Relaxed structures: P3121 BaZnO2(01-12) on I4/mmm Ba2SnO4(001)

1 cell of BaZnO2(01-12) on 4 of Ba2SnO4(001), with [2-1-10] along [1-10]; the film is strained by +0.0% and −3.7% in the plane and +1.8% along its normal. The learned potential PET-MAD placed the film on the substrate, for up to three pairs of terminations. DFT then relaxed up to 6 Å on each side of the interface, with the rest of the substrate held and the rest of the film rigid, and the same atoms of each slab alone.

The interface (45 Ba, 90 O, 12 Sn and 21 Zn atoms), relaxed in r2SCAN+rVV10:
168
Lattice="4.1438 4.1438 0 -8.2876 8.2876 0 0 0 51.2" pbc="T T F"
O -0.004 0.003 6.55
Ba -2.071 2.072 6.648
Ba 2.072 2.072 6.648
O -4.148 4.147 6.55
O -0.004 4.147 6.55
Ba -6.215 6.216 6.648
Ba -2.071 6.216 6.648
O -4.148 8.291 6.55
O -0.002 2.074 8.592
O -2.075 4.144 8.592
Sn -0.004 4.145 8.589
O 2.069 4.144 8.592
Sn 4.14 4.145 8.589
O -4.146 6.217 8.592
O -0.002 6.217 8.592
O -6.219 8.288 8.592
Sn -4.147 8.289 8.589
O -2.075 8.288 8.592
Sn -0.004 8.289 8.589
O -4.146 10.361 8.592
Ba 2.067 2.071 10.534
Ba -2.076 6.215 10.534
Ba 2.067 6.215 10.534
Ba -2.076 10.359 10.534
O -0.001 0.005 10.658
O -4.145 4.149 10.658
O -0.001 4.149 10.658
O -4.145 8.293 10.658
O -2.072 2.072 13.155
O 2.072 2.072 13.155
O -6.216 6.216 13.155
O -2.072 6.216 13.155
Ba 0 0 13.279
Ba -4.144 4.144 13.279
Ba 0 4.144 13.279
Ba -4.144 8.288 13.279
Sn -2.072 2.072 15.226
O 0 2.072 15.226
Sn 2.072 2.072 15.226
O -2.072 4.144 15.226
O 2.072 4.144 15.226
Sn -6.216 6.216 15.226
O -4.144 6.216 15.226
Sn -2.072 6.216 15.226
O 0 6.216 15.226
O -6.216 8.288 15.226
O -2.072 8.288 15.226
O -4.144 10.36 15.226
Ba 0 0 17.172
Ba -4.144 4.144 17.172
Ba 0 4.144 17.172
Ba -4.144 8.288 17.172
O -2.072 2.072 17.297
O 2.072 2.072 17.297
O -6.216 6.216 17.297
O -2.072 6.216 17.297
O -0.025 0.105 19.781
O -4.041 4.124 19.842
O -0.071 4.131 19.842
O -4.154 8.211 19.754
Ba 2.026 2.077 19.902
Ba -6.168 6.222 19.889
Ba -2.059 6.178 19.938
Ba 2.054 6.227 19.927
O -4.137 10.373 21.643
O -2.039 8.286 21.727
O 2.029 4.125 21.829
Sn 4.112 4.124 21.835
O -6.208 8.287 21.826
Sn -4.095 8.32 21.805
O -0.02 2.071 21.925
Sn -0.015 4.135 21.929
O -4.112 6.224 21.907
O -0.029 6.188 21.936
Sn -0.011 8.272 21.919
O -2.072 4.138 22.005
Ba 2.071 6.186 23.746
Ba -6.177 6.328 23.683
Ba -6.206 10.235 23.737
O -3.957 8.496 23.835
Ba -2.188 6.231 23.88
O -4.233 12.292 23.881
O -0.116 8.259 23.995
O 0.075 4.143 24.122
Zn -0.123 3.288 26.042
O -5.474 7.108 26.011
O 1.393 1.972 26.204
O -1.735 2.342 26.273
Ba 2.905 4.075 26.633
Zn -4.211 5.956 26.708
O -2.441 6.342 26.666
Ba 0.028 6.76 26.744
Ba -3.188 9.099 26.703
Zn -6.291 8.612 26.876
O 0.211 4.285 27.699
O -7.446 7.475 27.883
O -0.921 8.984 28.026
O -5.139 9.375 28.477
Ba -2.121 4.69 29.125
Zn -4.39 10.935 29.317
Ba 0.597 1.808 29.367
Zn 0.982 4.942 29.412
O 0.493 6.764 29.398
O 2.722 4.231 29.536
Ba -5.163 7.099 29.565
Zn -1.072 7.91 29.664
O -2.588 6.996 30.376
O -3.269 11.23 30.838
O -0.192 4.118 30.92
O -4.472 4.741 31.227
Zn -3.522 6.199 32.014
O 1.148 1.718 32.095
Ba 2.728 3.782 32.179
Ba -0.073 6.451 32.234
Zn -6.577 8.221 32.243
Ba -2.728 9.252 32.309
O -4.785 7.677 32.411
Zn -0.331 2.993 32.468
O -1.806 2.066 33.246
O -2.372 6.336 33.549
O -3.522 11.591 33.766
O 0.486 3.927 34.073
Zn 1.437 5.384 34.86
O -2.181 9.191 34.941
Ba -4.745 7.111 35.026
Ba 0.742 1.493 35.08
Zn -1.619 7.406 35.089
Ba -1.913 4.294 35.155
O 0.174 6.862 35.257
Zn -3.66 10.465 35.314
O -5.135 9.539 36.093
O 2.587 5.521 36.395
O -2.707 6.633 36.612
O -6.986 7.255 36.919
Zn -6.036 8.713 37.706
O -1.367 4.232 37.787
Zn -0.804 2.447 37.935
Ba 0.214 6.296 37.872
Ba -2.587 8.966 37.926
Ba 3.046 3.479 38.001
O 0.989 1.903 38.103
Zn -2.845 5.507 38.16
O -4.32 4.58 38.939
O -4.886 8.85 39.241
O 2.265 5.834 39.439
O -2.035 6.443 39.733
Zn -1.078 7.858 40.57
O -4.689 11.73 40.627
Ba 0.998 1.415 40.743
Ba -4.492 6.798 40.671
Ba -1.754 3.973 40.776
Zn -4.148 9.948 40.799
O -2.377 9.318 40.936
Zn 2.111 4.732 41.006
O 0.6 3.831 41.654
O -0.061 7.909 42.196
O -5.181 9.185 42.383
O -1.211 1.566 42.581
Zn -3.243 5.11 43.297
O -4.06 6.729 43.31
Zn -0.281 2.959 43.474
Zn -5.699 7.814 43.524
Ba -2.394 8.721 43.488
O -1.586 4.492 43.583
Ba 3.169 3.255 43.668
Ba 0.58 5.85 43.894
O -2.795 10.974 44.348
O 0.989 3.535 44.673

The strained slab of P3121 BaZnO2(01-12) alone (21 Ba, 42 O and 21 Zn atoms), relaxed in r2SCAN+rVV10:
84
Lattice="4.1438 4.1438 0 -8.2876 8.2876 0 0 0 32" pbc="T T F"
O -5.074 7.463 6.549
O -2.024 2.142 6.83
O 1.199 1.914 6.881
Zn -0.409 2.834 7.236
Ba 2.669 3.898 7.377
Ba -3.105 9.222 7.418
Zn -4.196 6.197 7.55
Ba -0.176 6.615 7.493
Zn -6.287 8.614 7.472
O -2.575 6.694 8.249
O 0.044 4.162 8.524
O -7.424 7.462 8.509
O -0.87 9.063 8.75
O -5.171 9.455 9.182
Zn -4.337 10.962 10.021
Ba -2.239 4.701 10.051
O 0.379 6.712 10.079
Ba 0.644 1.701 10.214
O 2.682 4.218 10.239
Zn 0.916 4.901 10.19
Ba -5.043 7.191 10.323
Zn -1.153 7.922 10.349
O -2.562 7.074 11.298
O -3.246 11.292 11.554
O -0.2 4.12 11.701
O -4.48 4.743 12.007
Zn -3.529 6.2 12.795
O 1.14 1.72 12.875
Ba 2.72 3.784 12.96
Ba -0.081 6.453 13.015
Zn -6.585 8.222 13.024
Ba -2.735 9.254 13.089
Zn -0.339 2.994 13.249
O -4.792 7.679 13.192
O -1.813 2.068 14.027
O -2.38 6.338 14.329
O -3.529 11.593 14.547
O 0.479 3.928 14.853
Zn 1.429 5.386 15.641
O -2.189 9.193 15.721
Ba -4.753 7.113 15.806
Ba 0.734 1.495 15.861
Ba -1.921 4.295 15.935
Zn -1.626 7.408 15.87
O 0.166 6.864 16.038
Zn -3.668 10.467 16.095
O -5.142 9.541 16.873
O 2.579 5.523 17.175
O -2.714 6.634 17.393
O -6.994 7.257 17.699
Zn -6.044 8.715 18.487
O -1.374 4.234 18.567
Zn -0.811 2.449 18.716
Ba 0.206 6.298 18.652
Ba -2.595 8.967 18.707
Ba 3.038 3.481 18.781
O 0.981 1.905 18.884
Zn -2.853 5.509 18.941
O -4.327 4.582 19.719
O -4.894 8.852 20.022
O 2.257 5.836 20.219
O -2.043 6.444 20.514
Zn -1.086 7.86 21.35
O -4.697 11.732 21.408
Ba 0.99 1.417 21.523
Ba -4.5 6.8 21.451
Ba -1.762 3.975 21.557
Zn -4.156 9.949 21.58
O -2.385 9.32 21.717
Zn 2.103 4.734 21.786
O 0.593 3.832 22.434
O -0.069 7.911 22.977
O -5.188 9.187 23.163
O -1.219 1.567 23.361
Zn -3.251 5.112 24.078
O -4.068 6.731 24.091
Zn -0.289 2.961 24.255
Zn -5.707 7.816 24.305
Ba -2.402 8.723 24.268
Ba 3.162 3.257 24.448
O -1.594 4.494 24.363
Ba 0.572 5.852 24.674
O -2.803 10.976 25.129
O 0.981 3.537 25.454
